Relaxed structures: P4/mmm MnIr(101) on Pm-3m TmTl(111)

1 cell of MnIr(101) on 1 of TmTl(111), with [1-1-1] along [10-1]; the film is strained by +0.5% and −3.9% in the plane and +1.8% along its normal. The learned potential PET-MAD placed the film on the substrate, for up to three pairs of terminations. DFT then relaxed up to 6 Å on each side of the interface, with the rest of the substrate held and the rest of the film rigid, and the same atoms of each slab alone.

The interface (12 Ir, 12 Mn, 6 Tl and 6 Tm atoms), relaxed in r2SCAN+rVV10:
36
Lattice="5.243 0 0 -2.6215 4.5405 0 0 0 38.4" pbc="T T F"
Tm 0.002 0.001 6.719
Tl 0.002 3.027 7.242
Tm 2.622 1.512 8.637
Tl 0.001 0.001 9.836
Tm -0.001 3.025 10.848
Tl 2.621 1.514 12.004
Tm 0 0 13.075
Tl -0.01 3.03 14.235
Tm 2.625 1.514 15.212
Tl 0.021 0.009 16.331
Tm 0 3.024 18.049
Tl 2.578 1.492 18.151
Mn 2.392 4.38 20.39
Ir 1.095 2.098 20.479
Ir -0.232 4.403 20.474
Mn 3.737 2.131 20.597
Ir -0.267 1.322 22.706
Mn 2.349 1.331 22.732
Ir -1.585 3.61 22.706
Mn 1.028 3.594 22.653
Mn 0.963 0.531 24.901
Ir 3.584 0.527 24.898
Mn -0.352 2.797 24.876
Ir 2.272 2.803 24.899
Ir 0.873 1.996 27.078
Mn 3.494 1.996 27.078
Ir -0.438 4.266 27.078
Mn 2.184 4.266 27.078
Ir -0.563 1.167 29.292
Mn 2.059 1.167 29.292
Ir -1.873 3.438 29.292
Mn 0.748 3.438 29.292
Mn 0.624 0.338 31.506
Ir 3.245 0.338 31.506
Mn -0.687 2.609 31.506
Ir 1.934 2.609 31.506

The strained slab of P4/mmm MnIr(101) alone (12 Ir and 12 Mn atoms), relaxed in r2SCAN+rVV10:
24
Lattice="5.243 0 0 -2.6215 4.5405 0 0 0 25.6" pbc="T T F"
Mn 3.668 2.082 7.276
Mn 2.357 4.353 7.276
Ir 1.059 2.087 7.397
Ir -0.252 4.357 7.397
Ir -0.337 1.285 9.543
Mn 2.292 1.283 9.531
Ir -1.647 3.555 9.543
Mn 0.981 3.554 9.531
Mn 0.884 0.475 11.719
Ir 3.508 0.473 11.728
Mn -0.426 2.746 11.719
Ir 2.197 2.743 11.728
Ir 0.783 1.934 13.907
Mn 3.405 1.934 13.907
Ir -0.527 4.204 13.907
Mn 2.094 4.204 13.907
Mn 1.969 1.105 16.121
Ir 4.591 1.105 16.121
Mn 0.659 3.375 16.121
Ir 3.28 3.375 16.121
Mn 0.534 0.276 18.336
Ir 3.155 0.276 18.336
Mn -0.777 2.546 18.336
Ir 1.845 2.546 18.336

The interface (12 Ir, 12 Mn, 6 Tl and 6 Tm atoms), relaxed in r2SCAN+rVV10:
36
Lattice="5.243 0 0 -2.6215 4.5405 0 0 0 38.4" pbc="T T F"
Tl 0.002 3.034 6.608
Tm 2.623 1.516 7.549
Tl 5.239 0 8.457
Tm -0.003 3.026 9.806
Tl 2.622 1.516 10.874
Tm 0 0 12.002
Tl 0 3.027 13.073
Tm 2.575 1.533 14.318
Tl 5.178 0.026 15.121
Tm -0.075 3.055 16.388
Tl 2.514 1.555 17.82
Tm 5.154 0.029 18.165
Mn -0.355 3.202 20.203
Ir 0.984 0.96 20.448
Ir 2.257 3.165 20.447
Mn 3.585 0.926 20.499
Ir -0.415 1.735 22.625
Mn -1.729 3.996 22.585
Ir 0.887 3.989 22.626
Mn 2.207 1.724 22.681
Ir 2.114 0.262 24.824
Mn 4.733 0.265 24.794
Mn 0.798 2.537 24.828
Ir 3.427 2.535 24.824
Ir 0.707 1.077 27
Mn 3.328 1.077 27
Mn -0.604 3.347 27
Ir 2.017 3.347 27
Ir -0.729 1.905 29.215
Mn 1.892 1.905 29.215
Mn -2.04 4.176 29.215
Ir 0.582 4.176 29.215
Ir 1.768 0.464 31.429
Mn 4.389 0.464 31.429
Mn 0.457 2.734 31.429
Ir 3.078 2.734 31.429
